Relaxed surfaces of BaMgPt2O6 (Pnma)

Miller indices refer to the conventional cell with roughly a = 9.6 Å, b = 9.2 Å, c = 11.3 Å. A slab's termination, or an adsorbate's site, needn't be the most stable one. Unless it was free, the lattice is the bulk crystal's, which may come from another functional.

A (001) slab (8 Ba, 8 Mg, 48 O and 16 Pt atoms), relaxed in r2SCAN:
80
Lattice="9.229 0 0 0 9.7486 0 0 0 26.2939" pbc="T T F"
O 6.922 9.239 8.106
O 0.681 9.536 8.052
O 3.934 9.536 8.052
Ba 0.426 2.246 8.349
Ba 4.188 2.246 8.349
O 2.307 6.831 8.693
O 5.319 6.928 8.748
O 8.524 6.928 8.748
O 2.307 4.295 9.031
Pt 0.771 5.664 9.102
Pt 3.843 5.664 9.102
Mg 2.307 8.894 9.052
Mg 6.922 5.77 9.254
Pt 5.357 8.894 9.276
Pt 8.486 8.894 9.276
O 5.407 4.291 9.453
O 8.437 4.291 9.453
O 5.406 0.994 10.127
O 8.437 0.994 10.127
O 2.307 1.28 10.146
O 6.922 8.482 10.581
O 0.885 8.752 10.566
O 3.73 8.752 10.566
O 0.862 5.361 11.077
O 3.753 5.361 11.077
O 6.922 5.556 11.259
Pt 0.783 0.816 11.417
Pt 3.831 0.816 11.417
Mg 6.922 0.701 11.466
Pt 5.363 4.256 11.518
Pt 8.481 4.256 11.518
Mg 2.307 4.151 11.841
O 0.743 2.884 11.893
O 3.872 2.884 11.893
O 6.922 3.033 11.962
Ba 5.064 7.344 12.142
Ba 8.779 7.344 12.142
O 5.359 0.168 12.734
O 8.485 0.168 12.734
O 2.307 0.489 12.694
O 5.359 5.042 13.56
O 8.485 5.042 13.56
O 2.307 5.364 13.6
Ba 5.064 2.469 14.152
Ba 8.779 2.469 14.152
O 6.922 7.908 14.332
O 0.743 7.758 14.401
O 3.872 7.758 14.401
Mg 2.307 9.025 14.453
Mg 6.922 5.575 14.828
Pt 5.363 9.131 14.776
Pt 8.481 9.131 14.776
Pt 0.783 5.69 14.877
Pt 3.831 5.69 14.877
O 6.922 0.681 15.035
O 0.862 0.487 15.217
O 3.753 0.487 15.217
O 6.922 3.607 15.713
O 0.885 3.877 15.728
O 3.73 3.877 15.728
O 2.307 6.154 16.148
O 5.406 5.868 16.167
O 8.437 5.868 16.167
O 5.407 9.166 16.841
O 8.437 9.166 16.841
Mg 6.922 0.896 17.04
Pt 5.357 4.02 17.017
Pt 8.486 4.02 17.017
Pt 0.771 0.79 17.192
Pt 3.843 0.79 17.192
Mg 2.307 4.02 17.242
O 2.307 9.169 17.262
O 5.319 2.054 17.546
O 8.524 2.054 17.546
O 2.307 1.957 17.601
Ba 0.426 7.12 17.945
Ba 4.188 7.12 17.945
O 6.922 4.364 18.188
O 0.681 4.661 18.242
O 3.934 4.661 18.242

A (100) slab (16 Ba, 16 Mg, 96 O and 32 Pt atoms), relaxed in r2SCAN:
160
Lattice="9.229 0 0 0 11.3557 0 0 0 35.0999" pbc="T T F"
Ba 5.018 3.732 7.887
Ba 8.826 3.732 7.887
O 0.734 1.787 8.486
O 3.881 1.787 8.486
O 6.922 1.926 8.613
O 6.922 5.614 9.092
O 0.781 5.544 9.292
O 3.834 5.544 9.292
O 2.307 10.401 9.411
O 5.348 10.658 9.447
O 8.496 10.658 9.447
Mg 2.307 1.181 9.508
Pt 5.393 6.887 9.646
Pt 8.451 6.887 9.646
Mg 2.307 6.877 9.704
Pt 5.345 1.282 9.762
Pt 8.499 1.282 9.762
O 6.922 8.103 9.924
O 0.74 8.136 9.968
O 3.875 8.136 9.968
O 5.349 3.316 10.484
O 8.495 3.316 10.484
Pt 0.768 10.092 10.671
Pt 3.846 10.092 10.671
O 2.307 3.393 10.84
Mg 6.922 10.124 10.809
O 0.841 0.694 10.912
O 3.774 0.694 10.912
O 6.922 0.848 11.005
Mg 6.922 4.43 11.062
Pt 0.769 4.584 11.14
Pt 3.846 4.584 11.14
O 5.455 5.79 11.306
O 8.389 5.79 11.306
O 2.307 5.882 11.523
O 2.307 9.614 11.995
O 5.378 9.81 12.153
O 8.466 9.81 12.153
Ba 0.459 7.606 12.614
Ba 4.156 7.606 12.614
Ba 5.104 1.779 12.759
Ba 8.74 1.779 12.759
O 0.765 4.05 13.177
O 3.85 4.05 13.177
O 6.922 3.973 13.293
O 6.922 0.145 13.936
O 0.823 0.182 14.147
O 3.792 0.182 14.147
Mg 2.307 10.184 14.224
Pt 5.381 10.239 14.269
Pt 8.463 10.239 14.269
O 5.412 6.393 14.425
O 8.431 6.393 14.425
O 2.307 6.555 14.382
Mg 2.307 4.263 14.512
Pt 5.374 4.398 14.563
Pt 8.47 4.398 14.563
O 6.922 8.967 14.566
O 0.782 8.931 14.871
O 3.833 8.931 14.871
O 5.392 2.381 15.357
O 8.452 2.381 15.357
O 2.307 2.346 15.648
Pt 0.76 6.895 15.649
Pt 3.855 6.895 15.649
Mg 6.922 7.04 15.725
O 6.922 4.746 15.82
O 0.794 4.903 15.784
O 3.82 4.903 15.784
Mg 6.922 1.122 15.942
Pt 0.767 1.078 15.96
Pt 3.847 1.078 15.96
O 5.43 11.128 16.103
O 8.414 11.128 16.103
O 2.307 11.178 16.328
O 2.307 7.317 16.915
O 5.372 7.236 17.045
O 8.471 7.236 17.045
Ba 0.505 9.484 17.451
Ba 4.109 9.484 17.451
Ba 5.12 3.806 17.649
Ba 8.724 3.806 17.649
O 0.758 1.558 18.055
O 3.857 1.558 18.055
O 6.922 1.639 18.185
O 6.922 5.5 18.771
O 0.815 5.45 18.997
O 3.799 5.45 18.997
Pt 5.382 6.756 19.14
Pt 8.462 6.756 19.14
Mg 2.307 6.8 19.157
O 2.307 10.424 19.279
O 5.409 10.58 19.316
O 8.435 10.58 19.316
Mg 2.307 1.362 19.375
Pt 5.374 1.218 19.451
Pt 8.469 1.218 19.451
O 6.922 8.024 19.451
O 0.778 8.059 19.743
O 3.837 8.059 19.743
O 5.396 3.253 20.229
O 8.447 3.253 20.229
O 2.307 3.289 20.534
Pt 0.759 10.076 20.537
Pt 3.855 10.076 20.537
Mg 6.922 9.941 20.588
O 0.798 0.715 20.675
O 3.817 0.715 20.675
O 6.922 0.878 20.718
Pt 0.766 4.561 20.83
Pt 3.848 4.561 20.83
Mg 6.922 4.506 20.876
O 5.437 5.859 20.953
O 8.406 5.859 20.953
O 2.307 5.823 21.164
O 2.307 9.651 21.807
O 5.379 9.728 21.922
O 8.464 9.728 21.922
Ba 0.489 7.457 22.341
Ba 4.125 7.457 22.341
Ba 5.073 1.928 22.486
Ba 8.77 1.928 22.486
O 0.763 4.132 22.947
O 3.851 4.132 22.947
O 6.922 3.936 23.104
O 6.922 0.204 23.577
O 0.84 0.112 23.794
O 3.774 0.112 23.794
Mg 2.307 10.108 24.038
Pt 5.383 10.262 23.96
Pt 8.46 10.262 23.96
O 2.307 6.526 24.095
O 5.455 6.372 24.187
O 8.388 6.372 24.187
Mg 2.307 4.446 24.291
O 6.922 9.071 24.259
Pt 5.383 4.414 24.429
Pt 8.461 4.414 24.429
O 0.734 8.994 24.616
O 3.88 8.994 24.616
O 5.354 2.458 25.132
O 8.489 2.458 25.132
O 2.307 2.425 25.176
Pt 0.73 6.96 25.338
Pt 3.884 6.96 25.338
Mg 6.922 1.2 25.395
Pt 0.778 1.209 25.454
Pt 3.836 1.209 25.454
Mg 6.922 6.858 25.592
O 6.922 4.723 25.689
O 0.733 4.98 25.653
O 3.881 4.98 25.653
O 5.395 11.222 25.808
O 8.448 11.222 25.808
O 2.307 11.292 26.008
O 2.307 7.604 26.487
O 5.348 7.465 26.614
O 8.495 7.465 26.614
Ba 0.403 9.41 27.213
Ba 4.211 9.41 27.213

A (101) slab (16 Ba, 16 Mg, 96 O and 32 Pt atoms), relaxed in r2SCAN with the first 80 atoms held:
160
Lattice="9.229 0 0 0 14.9662 0 0 0 31.3395" pbc="T T F"
Mg 2.307 0.645 12.166
Pt 5.373 0.592 12.317
Pt 8.47 0.592 12.317
O 2.307 7.696 12.405
O 5.414 7.61 12.539
O 8.43 7.61 12.539
Ba 0.501 11.914 12.817
Ba 4.113 11.914 12.817
O 0.757 5.018 13.096
O 3.857 5.018 13.096
Pt 0.759 8.781 13.14
Pt 3.856 8.781 13.14
Mg 6.922 8.938 13.109
O 6.922 5.039 13.252
O 6.922 1.153 13.501
O 5.414 13.958 13.513
O 8.43 13.958 13.513
O 0.799 1.008 13.565
O 3.815 1.008 13.565
O 2.307 13.813 13.578
O 2.307 9.927 13.827
Pt 5.373 6.185 13.939
Pt 8.47 6.185 13.939
Mg 2.307 6.028 13.969
O 5.372 9.948 13.983
O 8.472 9.948 13.983
Ba 5.116 3.052 14.261
Ba 8.728 3.052 14.261
O 0.799 7.356 14.539
O 3.815 7.356 14.539
O 6.922 7.27 14.673
Pt 0.759 14.375 14.761
Pt 3.856 14.375 14.761
Mg 6.922 14.321 14.912
O 6.922 12.11 15.297
O 0.777 12.323 15.48
O 3.838 12.323 15.48
O 5.391 5.164 15.858
O 8.452 5.164 15.858
Pt 5.38 10.948 15.885
Pt 8.463 10.948 15.885
Mg 2.307 10.986 15.852
O 5.372 0.065 16.043
O 8.472 0.065 16.043
O 2.307 14.881 15.998
O 2.307 5.313 16.096
O 6.922 2.517 16.225
O 0.819 2.691 16.361
O 3.796 2.691 16.361
O 6.922 9.756 16.433
O 0.819 9.865 16.626
O 3.796 9.865 16.626
Ba 5.116 7.735 16.665
Ba 8.728 7.735 16.665
Mg 6.922 4.595 17.123
Pt 0.766 4.556 17.156
Pt 3.849 4.556 17.156
Pt 5.38 1.794 17.32
Pt 8.463 1.794 17.32
Mg 2.307 1.755 17.352
O 5.433 11.451 17.849
O 8.41 11.451 17.849
Ba 0.501 13.581 17.81
Ba 4.113 13.581 17.81
O 2.307 11.56 18.042
O 5.433 3.659 18.114
O 8.41 3.659 18.114
O 2.307 3.833 18.251
O 6.922 1.037 18.379
O 0.757 6.285 18.433
O 3.857 6.285 18.433
O 6.922 6.436 18.477
O 0.777 1.186 18.618
O 3.838 1.186 18.618
Mg 6.922 10.33 18.624
Pt 0.766 10.368 18.591
Pt 3.849 10.368 18.591
O 5.391 8.993 18.995
O 8.452 8.993 18.995
O 2.307 9.206 19.178
O 6.922 5.771 8.11
O 0.688 5.87 8.093
O 3.927 5.87 8.093
Pt 5.371 4.692 8.639
Pt 8.472 4.692 8.639
O 5.282 13.918 8.65
O 8.562 13.918 8.65
Mg 2.307 4.823 8.652
O 2.307 14.013 8.946
Ba 5.008 1.323 9.011
Ba 8.835 1.323 9.011
O 6.922 11.082 8.997
O 6.922 3.362 9.069
O 0.717 11.376 9.088
O 3.897 11.376 9.088
O 0.858 3.522 9.271
O 3.757 3.522 9.271
Mg 6.922 13.121 9.4
Pt 0.74 13.266 9.873
Pt 3.875 13.266 9.873
Ba 0.323 7.335 10.215
Ba 4.292 7.335 10.215
Pt 5.407 10.53 10.154
Pt 8.436 10.53 10.154
Mg 2.307 10.733 10.157
O 5.444 5.037 10.586
O 8.399 5.037 10.586
O 2.307 5.301 10.711
O 5.476 12.472 10.751
O 8.367 12.472 10.751
O 0.738 0.068 11.008
O 3.876 0.068 11.008
O 2.307 12.525 11.013
O 6.922 0.199 11.069
O 6.922 9.607 11.088
Mg 6.922 3.754 11.167
Pt 0.78 4.015 11.243
Pt 3.835 4.015 11.243
O 0.808 9.779 11.256
O 3.806 9.779 11.256
O 5.333 2.575 11.521
O 8.51 2.575 11.521
O 2.307 2.886 11.815
Mg 2.307 7.012 19.442
Pt 5.377 7.008 19.68
Pt 8.466 7.008 19.68
O 2.307 13.989 19.654
O 5.469 14.019 19.898
O 8.374 14.019 19.898
Pt 0.737 0.133 20.432
Pt 3.877 0.133 20.432
Ba 0.465 3.34 20.388
Ba 4.15 3.34 20.388
O 0.758 11.212 20.519
O 3.857 11.212 20.519
Mg 6.922 0.317 20.687
O 6.922 11.166 20.672
O 0.829 7.502 20.778
O 3.786 7.502 20.778
O 6.922 7.731 20.841
O 2.307 1.223 20.995
O 5.417 5.489 21.045
O 8.427 5.489 21.045
Mg 2.307 12.518 20.97
Pt 5.391 12.457 21.134
Pt 8.453 12.457 21.134
O 5.278 1.277 21.197
O 8.566 1.277 21.197
O 2.307 5.304 21.212
O 0.735 13.608 21.822
O 3.879 13.608 21.822
O 6.922 13.439 21.945
Ba 4.998 9.33 22.005
Ba 8.846 9.33 22.005
Pt 0.772 6.212 22.238
Pt 3.843 6.212 22.238
Mg 6.922 6.291 22.283
O 5.315 7.053 23.225
O 8.529 7.053 23.225
O 2.307 6.88 23.256

A (011) slab (16 Ba, 16 Mg, 96 O and 32 Pt atoms), relaxed in r2SCAN with the first 76 atoms held:
160
Lattice="9.7486 0 0 0 14.6331 0 0 0 30.4768" pbc="T T F"
Pt 0.542 6.308 12.116
Pt 4.332 13.625 12.116
Ba 7.213 6.937 12.294
Ba 7.41 14.253 12.294
O 6.072 4.49 12.633
O 8.551 11.806 12.633
O 7.807 2.161 12.738
O 6.816 9.477 12.738
O 4.626 7.199 12.863
O 0.249 14.516 12.863
Pt 5.712 2.538 13.034
Pt 8.911 9.855 13.034
O 9.027 5.064 13.1
O 5.596 12.381 13.1
O 0.676 2.834 13.231
O 4.198 10.151 13.231
Mg 4.036 5.259 13.258
Mg 0.838 12.576 13.258
O 5.123 0.552 13.407
O 9.5 7.868 13.407
Ba 2.536 1.162 13.548
Ba 2.338 8.479 13.548
O 3.894 3.269 13.559
O 1.81 5.659 13.583
O 0.98 10.585 13.559
O 3.064 12.976 13.583
Pt 9.207 1.466 14.126
Pt 5.416 8.782 14.126
Pt 0.542 4.355 14.519
Pt 4.332 11.671 14.519
O 7.939 0.162 15.062
O 5.855 2.552 15.086
Ba 7.213 4.658 15.098
O 6.684 7.478 15.062
O 8.768 9.868 15.086
Ba 7.41 11.975 15.098
O 4.626 5.269 15.239
O 0.249 12.586 15.239
Mg 5.712 0.562 15.387
O 9.072 2.987 15.415
Mg 8.911 7.878 15.387
O 5.551 10.303 15.415
O 0.722 0.757 15.545
O 4.152 8.073 15.545
Pt 4.037 3.282 15.612
Pt 0.838 10.599 15.612
O 9.5 5.938 15.782
O 5.123 13.254 15.782
O 1.942 3.66 15.908
O 2.932 10.976 15.908
O 3.677 1.331 16.012
O 1.198 8.647 16.012
Ba 2.338 6.201 16.351
Ba 2.536 13.517 16.351
Pt 5.416 6.829 16.53
Pt 9.207 14.145 16.53
Mg 0.621 2.529 16.986
Mg 4.253 9.846 16.986
O 5.855 0.674 17.397
O 8.768 7.991 17.397
O 6.816 5.612 17.494
O 7.807 12.928 17.494
O 4.347 3.291 17.605
O 0.527 10.608 17.605
O 9.072 1.085 17.755
Pt 8.911 5.979 17.803
O 5.551 8.401 17.755
Pt 5.712 13.295 17.803
Pt 4.037 1.338 18.004
Pt 0.838 8.654 18.004
O 4.198 6.232 18.052
O 0.676 13.549 18.052
O 9.222 4.025 18.202
O 5.401 11.342 18.202
O 1.942 1.705 18.313
O 2.932 9.021 18.313
O 8.88 0.89 7.679
O 5.743 8.206 7.679
Ba 7.134 2.843 8.128
O 7.819 5.575 8.068
Ba 7.489 10.16 8.128
O 6.804 12.892 8.068
O 9.63 3.501 8.194
O 4.993 10.817 8.194
Mg 6.026 6.349 8.346
Mg 8.596 13.665 8.346
O 0.848 6.148 8.412
O 4.026 13.464 8.412
O 2.56 2.014 8.546
O 2.314 9.331 8.546
Pt 0.625 1.673 8.585
Pt 4.25 8.989 8.585
O 5.308 4.515 8.673
O 9.315 11.832 8.673
Ba 2.704 4.463 8.927
O 3.55 7.103 8.943
Ba 2.17 11.78 8.927
O 1.324 14.42 8.943
Mg 3.405 0.415 9.34
Pt 9.21 5.209 9.347
Mg 1.47 7.731 9.34
Pt 5.413 12.526 9.347
O 5.851 6.602 10.282
O 8.772 13.919 10.282
O 7.788 4.066 10.371
O 6.835 11.382 10.371
O 0.618 1.786 10.533
O 9.156 6.872 10.501
O 4.256 9.102 10.533
O 5.467 14.189 10.501
Pt 5.767 4.537 10.656
Pt 8.856 11.854 10.656
O 0.755 4.732 10.868
Pt 4.017 7.13 10.892
O 4.119 12.049 10.868
Pt 0.857 14.446 10.892
O 5.505 2.604 11.033
O 9.118 9.921 11.033
O 2.894 0.173 11.214
O 3.897 5.148 11.195
O 1.981 7.49 11.214
O 0.977 12.465 11.195
Mg 9.105 3.383 11.733
Mg 5.518 10.7 11.733
O 0.989 6.619 18.374
O 3.885 13.936 18.374
Mg 5.46 4.82 18.763
Mg 9.163 12.137 18.763
Pt 0.633 0.529 19.251
Pt 4.241 7.845 19.251
Ba 7.318 0.864 19.741
Ba 7.305 8.181 19.741
O 8.715 5.938 19.844
O 5.908 13.255 19.844
O 6.375 3.439 19.914
O 8.248 10.755 19.914
O 4.519 1.258 19.977
O 0.356 8.574 19.977
Pt 9.155 3.956 20.106
Pt 5.468 11.272 20.106
O 5.332 6.453 20.342
O 9.291 13.77 20.342
Mg 0.97 6.575 20.363
Mg 3.905 13.891 20.363
O 9.681 2.014 20.455
O 4.942 9.33 20.455
O 1.986 0.106 20.668
O 2.889 7.423 20.668
Pt 4.897 2.885 20.909
Pt 9.726 10.202 20.909
Pt 3.672 5.765 21.343
Pt 1.202 13.081 21.343
O 1.825 5.225 21.562
O 3.05 12.542 21.562
O 9.242 4.096 21.934
O 5.381 11.412 21.934
Ba 1.671 2.747 22.016
Ba 3.203 10.064 22.016
O 4.47 4.204 22.132
O 0.404 11.52 22.132

A (011) slab (16 Ba, 16 Mg, 96 O and 32 Pt atoms), relaxed in r2SCAN with the first 76 atoms held:
160
Lattice="9.7486 0 0 0 14.6331 0 0 0 30.4768" pbc="T T F"
Pt 0.542 6.308 12.116
Pt 4.332 13.625 12.116
Ba 7.213 6.937 12.294
Ba 7.41 14.253 12.294
O 6.072 4.49 12.633
O 8.551 11.806 12.633
O 7.807 2.161 12.738
O 6.816 9.477 12.738
O 4.626 7.199 12.863
O 0.249 14.516 12.863
Pt 5.712 2.538 13.034
Pt 8.911 9.855 13.034
O 9.027 5.064 13.1
O 5.596 12.381 13.1
O 0.676 2.834 13.231
O 4.198 10.151 13.231
Mg 4.036 5.259 13.258
Mg 0.838 12.576 13.258
O 5.123 0.552 13.407
O 9.5 7.868 13.407
Ba 2.536 1.162 13.548
Ba 2.338 8.479 13.548
O 3.894 3.269 13.559
O 1.81 5.659 13.583
O 0.98 10.585 13.559
O 3.064 12.976 13.583
Pt 9.207 1.466 14.126
Pt 5.416 8.782 14.126
Pt 0.542 4.355 14.519
Pt 4.332 11.671 14.519
O 7.939 0.162 15.062
O 5.855 2.552 15.086
Ba 7.213 4.658 15.098
O 6.684 7.478 15.062
O 8.768 9.868 15.086
Ba 7.41 11.975 15.098
O 4.626 5.269 15.239
O 0.249 12.586 15.239
Mg 5.712 0.562 15.387
O 9.072 2.987 15.415
Mg 8.911 7.878 15.387
O 5.551 10.303 15.415
O 0.722 0.757 15.545
O 4.152 8.073 15.545
Pt 4.037 3.282 15.612
Pt 0.838 10.599 15.612
O 9.5 5.938 15.782
O 5.123 13.254 15.782
O 1.942 3.66 15.908
O 2.932 10.976 15.908
O 3.677 1.331 16.012
O 1.198 8.647 16.012
Ba 2.338 6.201 16.351
Ba 2.536 13.517 16.351
Pt 5.416 6.829 16.53
Pt 9.207 14.145 16.53
Mg 0.621 2.529 16.986
Mg 4.253 9.846 16.986
O 5.855 0.674 17.397
O 8.768 7.991 17.397
O 6.816 5.612 17.494
O 7.807 12.928 17.494
O 4.347 3.291 17.605
O 0.527 10.608 17.605
O 9.072 1.085 17.755
Pt 8.911 5.979 17.803
O 5.551 8.401 17.755
Pt 5.712 13.295 17.803
Pt 4.037 1.338 18.004
Pt 0.838 8.654 18.004
O 4.198 6.232 18.052
O 0.676 13.549 18.052
O 9.222 4.025 18.202
O 5.401 11.342 18.202
O 1.942 1.705 18.313
O 2.932 9.021 18.313
O 8.875 0.901 7.68
O 5.748 8.217 7.68
Ba 7.159 2.894 8.067
O 7.829 5.588 8.06
Ba 7.464 10.211 8.067
O 6.794 12.905 8.06
O 9.662 3.517 8.194
O 4.96 10.833 8.194
Mg 6.033 6.357 8.347
Mg 8.589 13.673 8.347
O 0.847 6.164 8.409
O 4.027 13.48 8.409
Pt 0.622 1.674 8.59
O 2.556 2.019 8.564
Pt 4.252 8.99 8.59
O 2.318 9.335 8.564
O 5.31 4.517 8.67
O 9.313 11.833 8.67
Ba 2.705 4.472 8.917
O 3.56 7.105 8.942
Ba 2.169 11.788 8.917
O 1.315 14.421 8.942
Mg 3.417 0.427 9.348
Pt 9.217 5.214 9.348
Mg 1.458 7.743 9.348
Pt 5.406 12.53 9.348
O 5.856 6.597 10.282
O 8.767 13.914 10.282
O 7.789 4.06 10.356
O 6.834 11.377 10.356
O 0.619 1.785 10.54
O 9.157 6.874 10.504
O 4.255 9.102 10.54
O 5.466 14.191 10.504
Pt 5.772 4.534 10.653
Pt 8.851 11.85 10.653
O 0.757 4.734 10.87
Pt 4.021 7.127 10.891
O 4.117 12.051 10.87
Pt 0.854 14.444 10.891
O 5.502 2.604 11.037
O 9.121 9.92 11.037
O 2.89 0.17 11.215
O 3.904 5.144 11.192
O 1.984 7.486 11.215
O 0.971 12.46 11.192
Mg 9.108 3.379 11.726
Mg 5.515 10.695 11.726
O 0.989 6.62 18.377
O 3.885 13.937 18.377
Mg 5.458 4.815 18.759
Mg 9.165 12.132 18.759
Pt 0.636 0.535 19.253
Pt 4.239 7.851 19.253
Ba 7.314 0.877 19.744
Ba 7.309 8.193 19.744
O 8.709 5.934 19.844
O 5.914 13.25 19.844
O 6.355 3.437 19.917
O 8.268 10.754 19.917
O 4.523 1.255 19.974
O 0.351 8.572 19.974
Pt 9.143 3.95 20.107
Pt 5.48 11.267 20.107
O 5.32 6.465 20.346
O 9.302 13.781 20.346
Mg 0.964 6.588 20.371
Mg 3.91 13.904 20.371
O 9.692 2.016 20.455
O 4.931 9.332 20.455
O 1.988 0.125 20.669
O 2.886 7.442 20.669
Pt 4.875 2.887 20.916
Pt 0 10.204 20.916
Pt 3.663 5.781 21.346
Pt 1.212 13.098 21.346
O 1.816 5.279 21.623
O 3.058 12.595 21.623
O 9.192 4.066 21.941
O 5.431 11.382 21.941
Ba 1.643 2.789 22.056
O 4.454 4.213 22.135
Ba 3.232 10.105 22.056
O 0.42 11.53 22.135
